Relaxed structures from a DFT study of Mg on Ga's site at the perfect screw dislocation in GaAs (F-43m)

They can include metastable forms and reference structures, such as a clean host or a free molecule. Learned potentials proposed many of the starting structures, and made any amorphous part.

The defect in the dipole's cell (As288Ga287Mg), relaxed in r2SCAN:
576
Lattice="21.2493 -19.6576 2.0034 20.655 19.6576 -2.0062 0 0 16.0337" pbc="T T T"
Ga 30.108 10.238 -0.963
As 13.843 9.346 -0.754
As 27.778 9.466 -0.753
Ga 13.838 6.893 -0.681
As 25.471 6.179 -0.564
Ga 16.157 10.178 -0.602
Ga 23.127 10.26 -0.57
As 16.156 12.631 -0.567
Ga 25.431 13.559 -0.593
As 18.513 6.122 -0.509
Ga 20.824 6.963 -0.491
As 20.813 9.419 -0.534
As 23.116 12.718 -0.509
Ga 18.462 13.477 -0.477
Ga 18.541 3.67 -0.363
As 18.439 15.93 -0.329
Ga 20.736 16.784 -0.297
Ga 40.715 0.395 0.026
As 20.661 19.234 -0.029
Ga 5.788 0.486 0.114
Ga 29.977 0.522 0.211
As 25.697 -3.659 0.38
Ga 14.121 -2.953 0.385
As 5.686 2.926 0.388
Ga 28.014 -2.815 0.454
Ga 35.939 3.636 0.487
Ga 8.001 3.7 0.621
As 11.852 -3.879 0.697
As 33.639 2.833 0.746
As 8.008 6.166 0.733
As 30.408 -6.938 0.827
Ga 11.811 -6.295 0.78
Ga 31.291 6.964 0.926
As 10.336 9.405 0.976
As 31.29 9.422 0.994
As 9.459 -6.964 1.125
Ga 10.328 6.945 1.06
Ga 32.715 -6.11 1.178
As 32.705 -3.621 1.249
As 28.945 6.253 1.222
Ga 12.665 10.186 1.199
As 12.725 2.786 1.329
Ga 28.957 3.828 1.297
Ga 26.619 10.28 1.294
As 15.017 6.092 1.369
Ga 24.308 6.996 1.447
As 17.327 9.376 1.419
As 24.299 9.453 1.418
As 26.617 12.743 1.364
Ga 14.985 13.452 1.423
Ga 7.04 -2.764 1.529
Ga 15.029 3.634 1.518
As 21.994 6.154 1.521
Ga 17.333 6.92 1.471
Ga 19.639 10.216 1.471
As 19.628 12.671 1.521
Ga 21.936 13.514 1.519
As 4.74 -3.638 1.585
Ga 35.043 -2.867 1.587
As 26.665 2.906 1.58
As 10.711 -0.565 1.662
As 19.713 2.85 1.677
Ga 22.016 3.698 1.663
As 21.901 15.967 1.679
As 34.932 -0.439 1.947
Ga 12.944 0.372 1.919
Ga 26.605 0.438 1.905
As 17.502 -0.451 2.022
As 24.337 -0.396 1.983
Ga 2.281 0.439 2.005
Ga 19.795 0.403 1.967
Ga 37.223 0.364 2.041
As 6.957 -0.329 2.097
As 20 -16.81 2.307
Ga 22.3 -15.955 2.314
As 22.197 -3.689 2.285
Ga 17.57 -2.903 2.276
Ga 24.5 -2.836 2.32
As 19.923 -6.983 2.446
Ga 22.232 -6.142 2.446
As 15.269 -3.748 2.407
As 37.172 2.817 2.413
Ga 4.53 3.733 2.41
As 22.281 -13.499 2.452
Ga 17.628 -12.732 2.506
Ga 24.592 -12.66 2.521
As 24.593 -10.202 2.549
Ga 19.935 -9.439 2.499
Ga 15.279 -6.203 2.546
As 15.319 -13.558 2.616
As 17.624 -10.274 2.554
As 26.912 -6.901 2.6
As 29.272 -3.62 2.593
Ga 10.61 -2.91 2.616
Ga 26.906 -9.357 2.677
As 9.173 3.016 2.723
Ga 12.966 -9.473 2.772
As 12.969 -7.022 2.781
Ga 29.244 -6.088 2.773
Ga 30.063 0.602 2.846
Ga 32.484 3.711 2.786
As 32.469 6.159 2.886
Ga 9.075 0.611 3.068
As 11.522 6.111 3.132
Ga 30.112 10.255 3.051
As 33.919 -7.02 3.179
Ga 8.289 -6.096 3.192
As 30.143 3.009 3.247
Ga 11.522 3.644 3.228
Ga 31.581 -2.896 3.326
Ga 13.84 6.921 3.329
Ga 27.787 7.012 3.278
As 13.831 9.381 3.255
As 27.784 9.468 3.273
As 8.314 -3.625 3.364
As 25.471 6.188 3.447
Ga 16.154 10.186 3.405
Ga 23.125 10.251 3.438
As 16.148 12.64 3.439
Ga 25.429 13.549 3.408
As 18.506 6.109 3.497
Ga 20.818 6.955 3.515
As 20.811 9.411 3.472
As 23.116 12.707 3.496
Ga 18.458 13.481 3.532
As 36.225 -3.757 3.558
Ga 3.545 -2.832 3.648
As 16.217 2.811 3.582
Ga 18.53 3.654 3.646
Ga 25.492 3.732 3.565
Ga 38.522 -2.904 3.695
As 23.187 2.889 3.686
As 18.431 15.936 3.684
Ga 20.73 16.789 3.717
As 27.935 -0.324 3.866
As 38.483 -0.452 3.968
As 3.387 -0.393 3.992
As 20.956 -0.422 3.996
Ga 16.262 0.372 3.967
Ga 23.232 0.439 3.966
Ga 40.762 0.402 4.013
As 20.65 19.239 4.004
As 13.935 -0.48 4.07
Ga 5.653 0.442 4.076
Ga 33.945 0.36 4.064
As 23.478 -16.77 4.294
Ga 18.818 -15.997 4.343
As 18.737 -3.723 4.295
Ga 21.037 -2.872 4.262
As 31.691 -0.557 4.291
Ga 18.762 -6.177 4.445
As 25.697 -3.634 4.383
Ga 14.077 -2.925 4.393
Ga 28.001 -2.761 4.43
As 5.707 2.91 4.398
As 18.804 -13.538 4.487
As 25.76 -13.471 4.531
Ga 21.113 -12.695 4.466
As 21.107 -10.237 4.505
Ga 23.421 -9.396 4.537
As 16.454 -7.014 4.536
As 23.413 -6.937 4.474
Ga 35.979 3.631 4.477
Ga 16.459 -9.469 4.576
Ga 25.729 -6.094 4.56
Ga 14.147 -12.746 4.665
Ga 28.073 -12.65 4.699
As 14.148 -10.295 4.729
As 28.076 -10.198 4.703
As 11.743 -3.658 4.683
As 33.675 2.786 4.671
Ga 7.994 3.836 4.681
As 30.414 -6.963 4.84
Ga 11.759 -6.143 4.781
As 7.986 6.257 4.756
Ga 30.403 -9.417 4.929
Ga 31.279 6.968 4.939
As 10.338 9.414 4.986
As 31.284 9.423 5.007
As 9.45 -6.939 5.143
Ga 10.332 6.957 5.066
Ga 32.767 -6.289 5.183
As 28.964 6.163 5.241
Ga 12.666 10.184 5.243
As 32.81 -3.874 5.253
Ga 28.967 3.691 5.337
Ga 26.607 10.29 5.301
As 12.718 2.736 5.367
As 15.011 6.073 5.372
As 17.327 9.367 5.42
As 24.294 9.449 5.429
As 26.601 12.743 5.377
Ga 14.985 13.442 5.441
Ga 7.061 -2.807 5.503
Ga 15.026 3.609 5.534
As 21.988 6.156 5.53
Ga 17.329 6.91 5.477
Ga 24.301 6.991 5.458
Ga 19.64 10.212 5.476
As 19.634 12.67 5.523
Ga 21.945 13.516 5.524
As 4.749 -3.654 5.584
Ga 35.083 -2.952 5.578
As 26.647 2.923 5.584
Ga 9.04 0.558 5.673
As 19.711 2.851 5.683
Ga 22.015 3.702 5.668
As 21.918 15.972 5.679
Ga 26.748 0.48 5.845
Ga 19.777 0.401 5.946
As 17.496 -0.458 5.971
As 35.144 -0.506 5.964
As 6.833 -0.386 6.026
As 24.439 -0.378 5.977
Ga 37.385 0.372 6.027
Ga 12.848 0.331 6.134
Ga 2.284 0.439 6.055
As 20.01 -16.807 6.309
Ga 22.308 -15.958 6.318
As 22.21 -3.679 6.3
Ga 17.56 -2.907 6.271
Ga 24.515 -2.822 6.334
As 15.261 -3.756 6.388
As 37.194 2.809 6.41
Ga 4.528 3.731 6.393
As 22.288 -13.502 6.459
Ga 17.629 -12.734 6.516
Ga 24.597 -12.661 6.53
Ga 19.937 -9.437 6.51
As 19.929 -6.979 6.459
Ga 15.276 -6.211 6.542
Ga 22.24 -6.136 6.457
As 15.317 -13.565 6.631
As 17.625 -10.274 6.567
As 24.59 -10.206 6.556
As 26.902 -6.926 6.602
As 29.226 -3.65 6.57
Ga 12.961 -9.474 6.749
Ga 26.908 -9.383 6.679
As 12.959 -7.019 6.731
As 9.167 2.871 6.655
Ga 29.223 -6.107 6.771
Ga 10.608 -3.012 6.83
Ga 32.445 3.637 6.798
As 31.646 -0.584 6.889
As 32.459 6.106 6.872
Ga 31.567 -3.011 7.138
As 10.694 -0.586 7.085
As 11.506 6.102 7.135
Ga 30.105 10.243 7.063
Ga 8.268 -6.103 7.216
Ga 11.476 3.641 7.204
As 33.916 -7.024 7.253
As 30.125 2.876 7.329
Ga 13.838 6.888 7.335
Ga 27.777 7.018 7.251
As 13.843 9.34 7.262
As 27.776 9.467 7.266
As 8.27 -3.646 7.406
Ga 16.159 10.167 7.41
Ga 23.126 10.259 7.447
As 16.161 12.618 7.441
Ga 25.431 13.559 7.425
As 18.512 6.122 7.508
As 25.469 6.18 7.453
Ga 20.823 6.963 7.527
As 20.812 9.419 7.484
As 23.116 12.717 7.509
Ga 18.466 13.471 7.537
As 36.22 -3.765 7.592
Ga 3.564 -2.825 7.649
As 16.24 2.818 7.599
Ga 25.49 3.723 7.599
Ga 38.517 -2.911 7.715
As 23.18 2.888 7.691
Ga 18.54 3.67 7.655
As 18.447 15.924 7.686
Ga 20.743 16.781 7.717
As 27.78 -0.393 7.945
Ga 33.801 0.32 7.867
Ga 23.232 0.436 7.936
As 38.458 -0.464 8.027
As 3.494 -0.382 8.007
As 20.934 -0.418 7.987
Ga 16.425 0.382 7.971
Ga 40.735 0.398 8.047
As 20.673 19.23 7.988
As 14.185 -0.501 8.058
Ga 5.793 0.486 8.13
As 23.474 -16.767 8.308
As 18.722 -3.718 8.299
Ga 21.024 -2.868 8.265
Ga 29.987 0.56 8.295
Ga 18.835 -15.993 8.35
As 25.698 -3.656 8.395
Ga 14.12 -2.952 8.403
As 5.686 2.925 8.406
As 18.808 -13.538 8.494
As 25.763 -13.47 8.543
Ga 21.116 -12.698 8.471
As 21.107 -10.241 8.512
Ga 23.419 -9.402 8.546
As 16.44 -7.013 8.546
As 23.41 -6.947 8.484
Ga 18.751 -6.176 8.452
Ga 28.014 -2.813 8.473
Ga 35.974 3.598 8.471
Ga 16.446 -9.472 8.585
Ga 25.725 -6.11 8.567
As 33.666 2.727 8.65
Ga 8 3.698 8.639
Ga 14.13 -12.748 8.671
Ga 28.069 -12.63 8.743
As 14.125 -10.283 8.736
As 28.075 -10.181 8.729
As 11.852 -3.877 8.716
As 30.404 -6.948 8.844
Ga 11.81 -6.293 8.8
As 8.007 6.163 8.75
Ga 30.409 -9.41 8.941
Ga 31.293 6.949 8.941
As 10.334 9.399 8.993
As 31.292 9.411 9.013
As 9.458 -6.96 9.148
Ga 10.327 6.941 9.077
Ga 32.715 -6.151 9.2
As 28.943 6.254 9.237
Ga 12.665 10.172 9.218
As 32.702 -3.671 9.28
As 12.724 2.787 9.347
Ga 28.961 3.831 9.309
Ga 26.617 10.28 9.311
As 15.016 6.092 9.387
As 17.325 9.376 9.437
As 24.298 9.453 9.436
As 26.616 12.743 9.382
Ga 14.988 13.428 9.426
Ga 7.04 -2.764 9.547
Ga 15.028 3.635 9.536
As 21.993 6.154 9.539
Ga 17.332 6.921 9.489
Ga 24.306 6.996 9.465
Ga 19.637 10.215 9.488
As 19.626 12.67 9.539
Ga 21.935 13.513 9.537
As 4.741 -3.638 9.603
Ga 35.036 -2.933 9.586
As 26.669 2.903 9.593
As 10.71 -0.564 9.68
As 19.712 2.85 9.695
Ga 22.016 3.698 9.68
As 21.901 15.966 9.698
As 34.889 -0.492 9.916
Ga 12.943 0.372 9.936
Ga 26.611 0.431 9.905
As 17.502 -0.451 10.04
As 24.34 -0.398 9.992
Ga 2.289 0.438 10.021
Ga 19.795 0.403 9.984
Ga 37.215 0.362 10.028
As 6.958 -0.329 10.116
As 20.005 -16.809 10.324
Ga 22.306 -15.955 10.333
As 22.195 -3.692 10.301
Ga 17.569 -2.904 10.293
Ga 24.498 -2.839 10.336
As 15.268 -3.75 10.424
As 37.16 2.804 10.43
Ga 4.528 3.731 10.428
As 22.281 -13.5 10.47
Ga 17.621 -12.75 10.522
Ga 24.592 -12.663 10.538
Ga 19.93 -9.447 10.516
As 19.92 -6.989 10.463
Ga 22.23 -6.146 10.463
As 15.306 -13.59 10.626
As 17.617 -10.288 10.571
As 24.59 -10.205 10.566
As 26.906 -6.908 10.617
Ga 15.279 -6.206 10.563
As 29.258 -3.637 10.608
Ga 10.61 -2.909 10.634
Ga 26.903 -9.362 10.694
As 9.173 3.016 10.741
Ga 12.966 -9.478 10.79
As 12.968 -7.026 10.799
Ga 29.237 -6.102 10.791
Ga 32.485 3.619 10.802
Ga 30.022 0.602 10.876
As 32.477 6.092 10.876
Ga 9.075 0.612 11.087
Ga 30.112 10.252 11.064
As 33.919 -7.038 11.202
Ga 8.287 -6.093 11.212
Ga 11.521 3.644 11.246
As 11.521 6.111 11.15
Ga 31.563 -2.933 11.339
As 30.128 3.002 11.268
Ga 13.839 6.92 11.349
Ga 27.785 7.01 11.295
As 13.831 9.381 11.277
As 27.784 9.467 11.289
As 8.313 -3.623 11.384
Ga 16.152 10.19 11.424
Ga 25.427 13.55 11.426
As 18.505 6.111 11.516
As 25.47 6.185 11.463
Ga 20.817 6.955 11.533
As 20.809 9.412 11.491
Ga 23.123 10.252 11.456
As 16.143 12.644 11.46
As 23.114 12.708 11.515
Ga 18.453 13.484 11.549
As 36.237 -3.789 11.553
As 16.217 2.812 11.6
Ga 25.496 3.729 11.58
Ga 38.524 -2.91 11.705
Ga 3.544 -2.833 11.666
As 23.189 2.887 11.702
Ga 18.529 3.655 11.664
As 18.424 15.938 11.702
Ga 20.723 16.79 11.733
As 27.913 -0.34 11.884
As 38.471 -0.459 11.962
As 3.388 -0.393 12.012
As 20.958 -0.424 12.011
Ga 16.263 0.372 11.984
Ga 23.236 0.437 11.979
Ga 40.753 0.397 12.015
As 20.636 19.239 12.016
As 13.935 -0.48 12.087
Ga 33.915 0.321 12.084
Ga 5.653 0.442 12.095
As 31.65 -0.589 12.247
As 23.476 -16.772 12.314
As 18.737 -3.727 12.311
Ga 21.037 -2.874 12.278
Ga 18.815 -16.009 12.361
As 25.69 -3.641 12.399
Ga 14.077 -2.925 12.409
As 5.707 2.91 12.416
As 18.795 -13.548 12.505
As 25.758 -13.474 12.549
Ga 21.106 -12.702 12.483
As 21.101 -10.243 12.522
As 23.408 -6.943 12.491
Ga 18.76 -6.182 12.462
Ga 27.997 -2.778 12.455
Ga 35.969 3.611 12.509
Ga 16.455 -9.48 12.592
Ga 23.415 -9.402 12.554
As 16.452 -7.023 12.553
Ga 25.723 -6.101 12.577
Ga 14.144 -12.77 12.679
Ga 28.071 -12.654 12.716
As 14.144 -10.314 12.743
As 28.073 -10.203 12.72
As 11.743 -3.659 12.7
As 33.671 2.75 12.714
Ga 7.994 3.836 12.699
Ga 11.758 -6.145 12.798
As 7.986 6.258 12.774
Ga 30.399 -9.423 12.946
As 30.406 -6.973 12.858
Ga 31.284 6.945 12.936
As 10.338 9.416 13.004
As 31.287 9.406 13.011
Ga 10.332 6.96 13.084
As 9.45 -6.941 13.159
Ga 32.758 -6.294 13.199
As 32.806 -3.887 13.265
As 28.964 6.161 13.256
Ga 12.664 10.192 13.262
Ga 26.606 10.289 13.317
As 12.719 2.736 13.385
Ga 28.968 3.694 13.369
As 15.012 6.074 13.391
As 17.324 9.373 13.44
As 24.294 9.448 13.445
As 26.6 12.742 13.393
Ga 7.059 -2.806 13.521
As 21.989 6.155 13.546
Ga 17.328 6.915 13.496
Ga 24.302 6.99 13.475
Ga 19.638 10.216 13.494
As 19.63 12.673 13.542
Ga 14.981 13.456 13.465
Ga 21.941 13.519 13.541
As 4.746 -3.654 13.602
Ga 35.097 -2.983 13.558
As 26.647 2.92 13.602
Ga 15.026 3.61 13.551
Ga 9.039 0.559 13.692
As 19.712 2.85 13.699
Ga 22.016 3.701 13.684
As 21.912 15.975 13.697
As 35.138 -0.593 13.926
Ga 26.741 0.477 13.866
As 17.498 -0.46 13.987
As 6.832 -0.386 14.045
As 24.434 -0.382 13.995
Ga 37.343 0.335 14.019
Ga 19.78 0.4 13.961
Ga 2.273 0.438 14.07
Ga 12.848 0.331 14.151
As 19.995 -16.814 14.332
Ga 22.296 -15.964 14.337
As 22.209 -3.683 14.317
Ga 17.56 -2.908 14.287
As 15.261 -3.759 14.404
Ga 24.514 -2.827 14.352
Ga 4.526 3.731 14.41
As 22.281 -13.508 14.476
Ga 17.621 -12.743 14.536
Ga 24.591 -12.667 14.547
Ga 19.933 -9.442 14.528
As 19.926 -6.983 14.476
Ga 22.237 -6.14 14.475
As 37.161 2.784 14.451
As 17.621 -10.282 14.585
As 24.583 -10.213 14.573
As 26.89 -6.938 14.619
Ga 15.276 -6.213 14.557
As 29.209 -3.676 14.586
As 15.31 -13.58 14.651
Ga 26.9 -9.392 14.696
As 12.959 -7.025 14.744
As 9.168 2.873 14.672
Ga 12.961 -9.481 14.761
Ga 29.208 -6.122 14.789
Ga 10.608 -3.012 14.846
As 31.582 -0.595 14.765
Ga 32.444 3.655 14.882
As 32.455 6.121 14.885
Ga 31.539 -2.984 15.122
As 10.694 -0.587 15.102
Ga 8.268 -6.104 15.231
Ga 11.477 3.643 15.221
As 11.507 6.104 15.152
As 33.912 -7.015 15.272
Ga 27.78 7.017 15.27
As 8.27 -3.647 15.422
As 30.119 2.873 15.357
As 36.207 -3.755 15.617
As 16.241 2.817 15.615
Ga 25.49 3.722 15.617
Ga 38.503 -2.906 15.734
Ga 3.559 -2.825 15.667
As 23.18 2.887 15.708
Mg 33.743 0.394 15.862
As 38.438 -0.46 16.039
As 3.487 -0.38 16.023
As 20.935 -0.419 16.005
As 27.751 -0.394 15.978
Ga 16.426 0.381 15.987
Ga 23.233 0.435 15.955
As 14.185 -0.502 16.074
As 23.47 -16.768 16.324
As 18.722 -3.718 16.316
Ga 21.025 -2.869 16.282
Ga 18.803 -16.009 16.376
As 18.8 -13.548 16.514
Ga 21.109 -12.704 16.488
As 21.104 -10.246 16.53
As 23.408 -6.949 16.502
Ga 18.751 -6.175 16.469
As 25.762 -13.47 16.56
Ga 16.446 -9.47 16.601
Ga 23.416 -9.405 16.563
As 16.44 -7.011 16.562
Ga 25.722 -6.113 16.585
Ga 14.13 -12.746 16.691
As 28.077 -10.178 16.745
Ga 28.07 -12.627 16.76
As 14.125 -10.28 16.751
Ga 30.411 -9.401 16.959
